Relaxed surfaces of CaNb2Se4 (Pbcm)

Miller indices refer to the conventional cell with roughly a = 6.0 Å, b = 14.8 Å, c = 7.0 Å. A slab's termination, or an adsorbate's site, needn't be the most stable one. Unless it was free, the lattice is the bulk crystal's, which may come from another functional.

A (010) slab (4 Ca, 8 Nb and 16 Se atoms), relaxed in r2SCAN+rVV10:
28
Lattice="6.0732 0 0 0 7.0018 0 0 0 29.8169" pbc="T T F"
Ca 5.059 1.75 7.961
Se 2.933 1.75 9.531
Se 3.031 5.251 9.506
Se 0.027 3.581 9.556
Se 0.027 6.922 9.556
Nb 0.983 1.75 11.194
Nb 4.018 3.521 11.173
Nb 1.056 5.251 11.207
Nb 4.018 6.982 11.173
Se 3.051 1.75 12.827
Se 6.052 3.506 12.853
Se 3.014 5.251 12.862
Se 6.052 6.997 12.853
Ca 1.093 1.75 14.904
Ca 4.981 5.251 14.913
Se 0.021 0.005 16.964
Se 3.06 1.75 16.955
Se 0.021 3.496 16.964
Se 3.022 5.251 16.99
Nb 2.055 0.02 18.644
Nb 5.017 1.75 18.609
Nb 2.055 3.481 18.644
Nb 5.09 5.251 18.623
Se 6.046 0.08 20.261
Se 3.043 1.75 20.311
Se 6.046 3.421 20.261
Se 3.141 5.251 20.286
Ca 1.014 5.251 21.856

A (010) slab (4 Ca, 8 Nb and 16 Se atoms), relaxed in r2SCAN+rVV10 with the first 10 atoms held:
28
Lattice="6.0732 0 0 0 7.0018 0 0 0 27.8263" pbc="T T F"
Nb 4.04 0 11.232
Nb 1.051 1.75 11.244
Nb 4.04 3.501 11.232
Nb 1.051 5.251 11.221
Se 3.085 1.75 12.902
Se 0.014 3.508 12.884
Se 3.012 5.251 12.888
Se 0.014 6.995 12.884
Ca 4.977 5.251 14.924
Ca 1.096 1.75 14.955
Ca 5.006 1.75 7.649
Ca 1.094 5.251 7.572
Se 3.092 5.251 9.547
Se 0.014 0.001 9.581
Se 3.003 1.75 9.559
Se 0.014 3.5 9.581
Se 3.085 1.75 16.937
Se 2.994 5.251 16.943
Se 0.001 3.502 16.956
Se 0.001 7 16.956
Nb 2.056 0.013 18.615
Nb 5.039 1.75 18.625
Nb 2.056 3.488 18.615
Nb 5.024 5.251 18.616
Se 0.006 3.506 20.229
Se 0.006 6.997 20.229
Se 3.042 1.75 20.263
Se 3.028 5.251 20.253
